Relaxed structures: Pnma GeS(100) on R-3c Ga2O3(0001)

4 cells of GeS(100) on 3 of Ga2O3(0001), with [02-1] along [10-10]; the film is strained by +3.8% and −2.1% in the plane and −0.3% along its normal. The learned potential PET-MAD placed the film on the substrate, for up to three pairs of terminations. DFT then relaxed up to 6 Å on each side of the interface, with the rest of the substrate held and the rest of the film rigid, and the same atoms of each slab alone.

The strained slab of Pnma GeS(100) alone (40 Ge and 40 S atoms), relaxed in r2SCAN+rVV10:
80
Lattice="0 8.6351 0 -7.4782 -4.3175 0 0 0 38.4" pbc="T T F"
Ge -6.173 -2.042 7.357
Ge -2.435 0.117 7.357
Ge -4.304 3.356 7.357
Ge -0.565 5.514 7.357
S -5.737 0.363 7.625
S -1.999 2.521 7.626
S -3.868 5.76 7.625
S -0.13 7.918 7.626
S -6.665 -2.328 9.684
S -2.924 -0.17 9.683
S -4.794 3.068 9.684
S -1.055 5.227 9.684
Ge -5.228 0.663 9.961
Ge -1.49 2.823 9.961
Ge -7.098 3.902 9.961
Ge -3.36 6.06 9.962
Ge -5.157 -1.454 12.643
Ge -1.417 0.704 12.643
Ge -7.026 1.784 12.643
Ge -3.287 3.943 12.643
S -7.459 -0.621 12.926
S -3.719 1.538 12.926
S -5.589 4.776 12.926
S -1.85 6.934 12.926
S -4.657 -1.157 14.995
S -0.917 1.002 14.995
S -6.526 2.081 14.995
S -2.787 4.24 14.995
Ge -4.225 1.246 15.281
Ge -0.486 3.405 15.281
Ge -6.094 4.484 15.281
Ge -2.355 6.643 15.281
Ge -6.11 -1.955 17.885
Ge -2.371 0.204 17.885
Ge -4.241 3.442 17.885
Ge -0.502 5.601 17.885
S -5.679 0.45 18.17
S -1.94 2.609 18.17
S -3.809 5.847 18.17
S -0.07 8.006 18.17
S -6.609 -2.252 20.238
S -2.87 -0.094 20.238
S -4.74 3.145 20.238
S -1 5.303 20.238
Ge -5.172 0.742 20.523
Ge -1.433 2.901 20.523
Ge -7.041 3.98 20.523
Ge -3.302 6.139 20.523
Ge -5.157 -1.454 23.131
Ge -1.417 0.704 23.131
Ge -7.026 1.784 23.131
Ge -3.287 3.943 23.131
S -7.459 -0.621 23.415
S -3.719 1.538 23.415
S -5.589 4.776 23.415
S -1.85 6.934 23.415
S -4.657 -1.157 25.484
S -0.917 1.002 25.484
S -6.526 2.081 25.484
S -2.787 4.24 25.484
Ge -4.225 1.246 25.769
Ge -0.486 3.405 25.769
Ge -6.094 4.484 25.769
Ge -2.355 6.643 25.769
Ge -6.178 -2.036 28.472
Ge -2.439 0.123 28.472
Ge -4.309 3.361 28.472
Ge -0.57 5.519 28.472
S -5.74 0.375 28.752
S -2.001 2.534 28.752
S -3.871 5.772 28.752
S -0.132 7.931 28.752
S -6.688 -2.333 30.797
S -2.949 -0.174 30.797
S -4.818 3.064 30.797
S -1.079 5.223 30.797
Ge -5.261 0.653 31.078
Ge -1.522 2.812 31.078
Ge -7.131 3.891 31.078
Ge -3.392 6.05 31.078
